Relaxed surfaces of Zr2Cu (I4/mmm)

Miller indices refer to the conventional cell with roughly a = 3.2 Å, c = 11.2 Å. A slab's termination, or an adsorbate's site, needn't be the most stable one. Unless it was free, the lattice is the bulk crystal's, which may come from another functional.

A (110) slab (7 Cu and 14 Zr atoms), relaxed in r2SCAN:
21
Lattice="4.5511 0 0 -2.2755 5.5957 0 0 0 28.6532" pbc="T T F"
Zr 2.276 1.665 7.573
Zr 0 3.931 7.573
Cu 0 0 7.666
Cu 2.276 0 9.731
Zr 0 1.732 9.765
Zr 2.276 3.864 9.765
Cu 0 0 12.054
Zr 2.276 1.72 12.056
Zr 0 3.875 12.056
Cu 2.276 0 14.327
Zr 0 1.716 14.327
Zr 2.276 3.88 14.327
Cu 0 0 16.599
Zr 2.276 1.72 16.597
Zr 0 3.875 16.597
Cu 2.276 0 18.922
Zr 0 1.732 18.888
Zr 2.276 3.864 18.888
Cu 0 0 20.987
Zr 2.276 1.665 21.08
Zr 0 3.931 21.08

A (001) slab (3 Cu and 6 Zr atoms), relaxed in r2SCAN:
9
Lattice="3.2181 0 0 0 3.2181 0 0 0 29.6315" pbc="T T F"
Zr 0 0 7.593
Cu 1.609 1.609 9.219
Zr 0 0 10.946
Zr 1.609 1.609 13.087
Cu 0 0 14.816
Zr 1.609 1.609 16.545
Zr 0 0 18.685
Cu 1.609 1.609 20.412
Zr 0 0 22.038

A (103) slab (6 Cu and 12 Zr atoms), relaxed in r2SCAN:
18
Lattice="3.2181 0 0 -1.609 7.3901 0 0 0 27.3733" pbc="T T F"
Zr 0 0.903 7.642
Zr -0.001 5.601 7.579
Cu 1.609 3.241 7.814
Cu 1.609 1.086 9.871
Zr 0 3.466 9.994
Zr 1.609 6.152 10.135
Zr -0.001 1.313 12.357
Cu 0 6.293 12.457
Zr 1.61 3.994 12.601
Zr 1.608 6.648 14.772
Cu 0 4.349 14.916
Zr 1.61 1.939 15.016
Zr 1.609 4.49 17.238
Zr 0 7.176 17.38
Cu 0 2.166 17.502
Cu 0 0.011 19.559
Zr 1.61 2.349 19.732
Zr 0.001 5.041 19.794

A (101) slab (5 Cu and 10 Zr atoms), relaxed in r2SCAN with the first 5 atoms held:
15
Lattice="3.2181 0 0 -1.609 5.8225 0 0 0 29.3928" pbc="T T F"
Zr 1.609 0.319 12.614
Cu 1.609 4.044 13.686
Zr 0 1.946 14.757
Zr 0 5.252 15.707
Cu 1.609 3.154 16.778
Cu 0 0.079 7.82
Zr 0 3.644 8.507
Zr 1.609 1.267 9.61
Cu 1.609 4.818 10.489
Zr 0 2.879 11.714
Zr 0 1.056 17.851
Zr 0 4.369 18.788
Cu 1.609 2.215 19.873
Zr 0 0.119 20.947
Zr 0 3.435 21.751

A (213) slab (10 Cu and 20 Zr atoms), relaxed in r2SCAN:
30
Lattice="6.0407 0 0 0.8572 7.1446 0 0 0 27.189" pbc="T T F"
Zr 1.555 6.278 7.702
Cu 5.179 1.459 7.833
Zr 3.677 3.961 7.853
Cu 5.075 6.106 8.618
Zr 0.71 3.588 8.782
Zr 2.7 1.18 8.958
Zr 5.932 0.716 10.228
Cu 4.345 2.983 10.365
Zr 2.774 5.496 10.37
Zr 5.869 5.138 11.437
Cu 3.413 0.515 11.541
Zr 1.818 2.743 11.58
Zr 5.091 2.257 12.946
Cu 3.539 4.538 13.027
Zr 1.894 7.008 13.024
Cu 2.542 1.98 14.162
Zr 0.99 4.261 14.243
Zr 5.044 6.654 14.165
Zr 4.263 3.775 15.609
Cu 2.668 6.003 15.648
Zr 0.212 1.38 15.752
Zr 3.307 1.022 16.819
Cu 1.736 3.535 16.824
Zr 6.19 5.802 16.961
Zr 3.381 5.338 18.231
Zr 5.371 2.93 18.407
Cu 1.006 0.412 18.571
Zr 2.404 2.557 19.336
Cu 0.902 5.059 19.356
Zr 4.526 0.24 19.487

A (116) slab (10 Cu and 20 Zr atoms), relaxed in r2SCAN:
30
Lattice="4.5511 0 0 0 8.8269 0 0 0 28.2075" pbc="T T F"
Zr 0 4.67 7.591
Cu 0 1.801 7.872
Zr 0 7.81 7.872
Zr 2.276 2.914 8.949
Cu 2.276 0.023 9.002
Zr 2.276 6.022 9.105
Zr 0 1.125 10.42
Cu 0 7.126 10.484
Zr 0 4.301 10.618
Zr 2.276 8.163 11.825
Cu 2.276 5.34 11.863
Zr 2.276 2.477 12.054
Zr 0 6.423 13.279
Cu 0 3.531 13.385
Zr 0 0.699 13.523
Zr 2.276 4.691 14.685
Cu 2.276 1.859 14.822
Zr 2.276 7.794 14.928
Zr 0 2.913 16.153
Cu 0 0.05 16.344
Zr 0 6.054 16.383
Zr 2.276 1.089 17.589
Cu 2.276 7.091 17.724
Zr 2.276 4.265 17.787
Zr 0 8.195 19.102
Cu 0 5.367 19.205
Zr 0 2.476 19.259
Cu 2.276 3.589 20.335
Zr 2.276 6.407 20.335
Zr 2.276 0.721 20.616

A (112) slab (14 Cu and 28 Zr atoms), relaxed in r2SCAN:
42
Lattice="6.0407 0 0 0 9.1021 0 0 0 29.7553" pbc="T T F"
Cu 0.141 9.09 7.888
Zr 1.397 6.633 8.344
Zr 1.4 2.439 8.369
Zr 3.437 9.086 8.815
Zr 3.759 4.527 9.162
Cu 5.014 2.05 9.434
Cu 5.032 7.019 9.446
Zr 0.729 4.545 10.316
Zr 0.77 9.083 10.312
Zr 2.751 2.279 11.103
Zr 2.758 6.794 11.067
Cu 4.231 9.073 11.391
Cu 4.281 4.565 11.898
Zr 5.883 2.232 12.311
Zr 5.919 6.855 12.354
Zr 1.829 4.54 13.189
Zr 1.929 9.09 13.212
Cu 3.468 6.714 13.774
Cu 3.521 2.371 13.884
Zr 5.045 9.078 14.416
Zr 5.091 4.577 14.525
Zr 0.99 2.25 15.23
Zr 1.036 6.851 15.34
Cu 2.56 4.455 15.872
Cu 2.613 0.112 15.981
Zr 4.153 6.838 16.543
Zr 4.252 2.287 16.567
Zr 0.198 4.595 17.444
Zr 0.162 9.074 17.401
Cu 1.8 2.262 17.857
Cu 1.85 6.856 18.364
Zr 3.323 0.033 18.689
Zr 3.33 4.548 18.653
Zr 5.352 2.282 19.439
Zr 5.311 6.845 19.444
Cu 1.067 4.776 20.321
Cu 1.049 8.91 20.309
Zr 2.322 2.3 20.593
Zr 2.645 6.843 20.941
Zr 4.684 0.194 21.411
Zr 4.681 4.387 21.386
Cu 5.94 6.839 21.867

A (102) slab (20 Cu and 40 Zr atoms), relaxed in r2SCAN with the first 22 atoms held:
60
Lattice="3.2181 0 0 0 25.8204 0 0 0 28.9483" pbc="T T F"
Zr 0 1.755 12.222
Zr 0 14.666 12.222
Zr 1.609 11.995 12.542
Zr 1.609 24.905 12.542
Cu 0 9.702 13.079
Cu 0 22.612 13.079
Zr 1.609 7.408 13.617
Zr 1.609 20.318 13.617
Zr 0 4.737 13.937
Zr 0 17.648 13.937
Cu 1.609 2.444 14.474
Cu 1.609 15.354 14.474
Zr 0 0.151 15.011
Zr 0 13.061 15.011
Zr 1.609 10.39 15.332
Zr 1.609 23.301 15.332
Cu 0 8.097 15.869
Cu 0 21.007 15.869
Zr 1.609 5.804 16.406
Zr 1.609 18.714 16.406
Zr 0 3.133 16.726
Zr 0 16.043 16.726
Cu 0 0.263 7.718
Zr 1.609 23.653 8.122
Zr 1.609 10.496 8.212
Zr 0 7.884 8.422
Zr 0 21.011 8.416
Cu 1.609 5.615 9.096
Cu 1.609 18.707 9.051
Zr 0 3.284 9.254
Zr 0 16.335 9.385
Zr 1.609 0.679 9.798
Zr 1.609 13.656 9.781
Cu 0 11.363 10.274
Cu 0 24.081 10.355
Zr 1.609 8.953 10.854
Zr 1.609 21.88 10.871
Zr 0 6.285 11.193
Zr 0 19.23 11.171
Cu 1.609 3.937 11.447
Cu 1.609 16.881 11.586
Cu 1.609 0.918 17.362
Cu 1.609 13.862 17.502
Zr 0 11.514 17.755
Zr 0 24.389 17.777
Zr 1.609 8.846 18.094
Zr 1.609 21.74 18.078
Cu 0 19.538 18.593
Cu 0 6.435 18.674
Zr 1.609 4.142 19.167
Zr 1.609 17.119 19.15
Zr 0 1.463 19.563
Zr 0 14.514 19.694
Cu 1.609 12.183 19.853
Cu 1.609 24.912 19.897
Zr 0 9.914 20.527
Zr 0 22.609 20.533
Zr 1.609 7.303 20.737
Zr 1.609 19.966 20.826
Cu 0 17.536 21.23

A (105) slab (9 Cu and 18 Zr atoms), relaxed in r2SCAN with the first 12 atoms held:
27
Lattice="3.2181 0 0 -1.609 9.7999 0 0 0 31.0444" pbc="T T F"
Zr 1.609 9.371 12.519
Cu 1.609 1.874 13.013
Zr 0 4.177 13.506
Zr 1.609 6.729 14.357
Cu 0 9.032 14.85
Zr 0 1.535 15.343
Zr 1.609 4.087 16.194
Cu 0 6.39 16.688
Zr 1.609 8.693 17.181
Zr 1.609 1.445 18.032
Cu 0 3.748 18.525
Zr 1.609 6.051 19.018
Cu 0 0.183 7.682
Zr 1.609 2.446 8.144
Zr 0 4.976 8.821
Cu 1.609 7.227 9.511
Zr 0 9.511 9.807
Zr 0 2.268 10.745
Cu 1.609 4.548 11.018
Zr 0 6.807 11.688
Zr 0 8.619 19.838
Cu 0 1.101 20.537
Zr 1.609 3.368 20.772
Zr 0 5.89 21.719
Cu 1.609 8.196 21.977
Zr 1.609 0.605 22.705
Zr 0 3.061 23.306

A (107) slab (10 Cu and 20 Zr atoms), relaxed in r2SCAN:
30
Lattice="3.2181 0 0 -1.609 12.5767 0 0 0 29.1009" pbc="T T F"
Zr 0 3.44 7.801
Cu 0 10.956 8.176
Zr 1.609 5.813 8.644
Zr 0 0.517 9.02
Cu 0 7.84 9.749
Zr 1.609 10.078 10.202
Zr 1.609 2.847 10.309
Cu 0 5.086 10.73
Zr 0 12.431 11.587
Zr 1.609 7.148 11.823
Cu 0 2.007 12.456
Zr 0 9.597 12.9
Zr 1.609 4.316 13.221
Cu 1.609 11.74 13.941
Zr 0 6.729 14.46
Zr 1.609 1.396 14.641
Cu 1.609 8.962 15.16
Zr 0 3.81 15.88
Zr 0 11.106 16.201
Cu 1.609 6.118 16.645
Zr 0 0.977 17.278
Zr 0 8.271 17.514
Cu 1.609 3.04 18.371
Zr 0 5.279 18.792
Zr 1.609 10.624 18.899
Cu 1.609 0.285 19.352
Zr 1.609 7.608 20.081
Zr 0 2.312 20.457
Cu 0 9.746 20.925
Zr 1.609 4.685 21.3

A (100) slab (10 Cu and 20 Zr atoms), relaxed in r2SCAN:
30
Lattice="3.2181 0 0 0 11.1914 0 0 0 29.4814" pbc="T T F"
Cu 0 0 7.634
Zr 0 3.865 7.598
Zr 0 7.326 7.598
Zr 1.609 1.736 9.089
Cu 1.609 5.596 9.061
Zr 1.609 9.455 9.089
Zr 0 3.891 10.731
Zr 0 7.301 10.731
Cu 0 0 10.797
Zr 1.609 1.736 12.327
Cu 1.609 5.596 12.335
Zr 1.609 9.456 12.327
Cu 0 0 13.876
Zr 0 3.881 13.943
Zr 0 7.31 13.943
Zr 1.609 1.714 15.538
Zr 1.609 9.477 15.538
Cu 1.609 5.596 15.605
Cu 0 0 17.147
Zr 0 3.86 17.154
Zr 0 7.332 17.154
Cu 1.609 5.596 18.685
Zr 1.609 1.705 18.75
Zr 1.609 9.486 18.75
Cu 0 0 20.42
Zr 0 3.86 20.392
Zr 0 7.332 20.392
Cu 1.609 5.596 21.848
Zr 1.609 1.731 21.884
Zr 1.609 9.461 21.884
